Relaxed structures: Pm-3m Cu3Au(111) on P6/mmm CoSn(0001)

1 cell of Cu3Au(111) on 1 of CoSn(0001), with [1-10] along [11-20]; the film is strained by −0.7% and −0.7% in the plane and +0.6% along its normal. The learned potential PET-MAD placed the film on the substrate, for up to three pairs of terminations. DFT then relaxed up to 6 Å on each side of the interface, with the rest of the substrate held and the rest of the film rigid, and the same atoms of each slab alone.

The interface (6 Au, 9 Co, 18 Cu and 9 Sn atoms), relaxed in r2SCAN+rVV10:
42
Lattice="5.2309 0 0 -2.6155 4.5301 0 0 0 38.4" pbc="T T F"
Sn 2.616 1.513 7.502
Sn 0 3.023 7.501
Co 2.614 0.002 9.639
Sn 5.229 0 9.601
Co -1.309 2.268 9.64
Co 1.306 2.264 9.639
Sn 2.617 1.511 11.719
Sn 0 3.023 11.72
Sn 0.002 0.002 13.819
Co 2.618 0.005 13.806
Co 1.312 2.265 13.804
Co 3.922 2.266 13.806
Sn 2.618 1.512 15.898
Sn 0.003 3.022 15.882
Sn 5.227 0.006 17.899
Co -1.293 2.282 17.944
Co 1.298 2.274 17.942
Co -0.004 4.515 17.944
Au 2.602 1.523 20.094
Cu -0.015 1.59 20.078
Cu -1.266 3.756 20.084
Cu 1.235 3.756 20.079
Cu 2.601 0.016 22.247
Au 5.215 0.017 22.214
Cu 1.296 2.279 22.243
Cu 3.907 2.28 22.248
Cu 1.31 0.759 24.396
Cu 3.932 0.759 24.397
Au 0.007 3.025 24.396
Cu 2.621 3.032 24.398
Cu -1.284 3.771 26.549
Cu 0.021 1.511 26.551
Au 2.637 1.507 26.554
Cu 1.325 3.77 26.55
Cu -1.276 2.268 28.703
Cu 1.318 2.271 28.701
Au -2.592 4.528 28.68
Cu 0.022 4.515 28.703
Cu 1.369 0.775 30.799
Cu 3.909 0.777 30.799
Cu 2.639 2.973 30.799
Au 0.024 3.019 30.919

The strained slab of Pm-3m Cu3Au(111) alone (6 Au and 18 Cu atoms), relaxed in r2SCAN+rVV10:
24
Lattice="5.2309 0 0 -2.6155 4.5301 0 0 0 24" pbc="T T F"
Au 2.597 1.528 6.583
Cu -0.02 1.573 6.667
Cu -1.29 3.772 6.665
Cu 1.249 3.771 6.668
Cu 2.591 0.025 8.771
Au 5.206 0.023 8.784
Cu 1.286 2.286 8.767
Cu 3.895 2.286 8.771
Cu 1.308 0.768 10.925
Cu 3.917 0.768 10.927
Au -0.002 3.031 10.922
Cu 2.613 3.029 10.925
Cu 0.002 1.525 13.072
Au 2.618 1.521 13.075
Cu -1.304 3.785 13.069
Cu 1.306 3.784 13.071
Au 0.004 0.011 15.2
Cu -1.295 2.282 15.224
Cu 1.298 2.285 15.222
Cu 0.002 4.529 15.224
Cu 1.35 0.789 17.319
Cu 3.89 0.791 17.32
Cu 2.62 2.987 17.32
Au 0.005 3.032 17.439

The interface (6 Au, 9 Co, 18 Cu and 9 Sn atoms), relaxed in r2SCAN+rVV10:
42
Lattice="5.2309 0 0 -2.6155 4.5301 0 0 0 38.4" pbc="T T F"
Sn -0.004 0.007 7.394
Co 1.313 2.269 7.684
Co 3.917 2.27 7.683
Co -0.007 4.529 7.684
Sn 2.616 1.51 9.696
Sn 0.001 3.021 9.695
Sn 0 0 11.782
Co 2.615 0 11.782
Co -1.308 2.265 11.782
Co 1.308 2.265 11.782
Sn 2.616 1.511 13.867
Sn 0.001 3.021 13.872
Co 2.616 0.004 15.945
Co 3.922 2.266 15.945
Sn 0.001 0.001 15.969
Co 1.312 2.265 15.951
Sn 2.623 1.509 18.024
Sn -0.002 3.024 18.018
Au -0.001 0.008 20.228
Cu 2.615 0.023 20.246
Cu 1.327 2.261 20.242
Cu 3.907 2.264 20.247
Cu 1.318 0.76 22.391
Cu 3.927 0.761 22.391
Au 0.007 3.024 22.402
Cu 2.623 3.024 22.393
Cu 0.026 1.498 24.552
Au 2.643 1.503 24.555
Cu -1.283 3.769 24.556
Cu 1.337 3.77 24.553
Cu -1.274 2.25 26.708
Cu 1.348 2.251 26.707
Au -2.577 4.517 26.712
Cu 0.038 4.522 26.709
Au 0.04 3.008 28.838
Cu 1.356 0.748 28.861
Cu 3.95 0.751 28.859
Cu 2.654 2.995 28.861
Cu 0.04 1.453 30.957
Cu -1.305 3.787 30.957
Cu 1.386 3.785 30.957
Au 2.656 1.499 31.077

The slab of P6/mmm CoSn(0001) alone (9 Co and 9 Sn atoms), relaxed in r2SCAN+rVV10:
18
Lattice="5.2309 0 0 -2.6155 4.5301 0 0 0 24" pbc="T T F"
Sn -0.004 0.007 6.656
Co 1.313 2.269 6.947
Co 3.917 2.27 6.946
Co -0.007 4.529 6.947
Sn 2.616 1.51 8.958
Sn 0.001 3.021 8.958
Sn 0 0 11.045
Co 2.615 0 11.045
Co -1.308 2.265 11.045
Co 1.308 2.265 11.045
Sn 2.616 1.51 13.137
Sn -0.001 3.02 13.137
Co 2.616 0 15.21
Co -1.308 2.265 15.21
Co 1.308 2.264 15.211
Sn 0 0 15.262
Sn 2.617 1.509 17.347
Sn -0.001 3.021 17.346
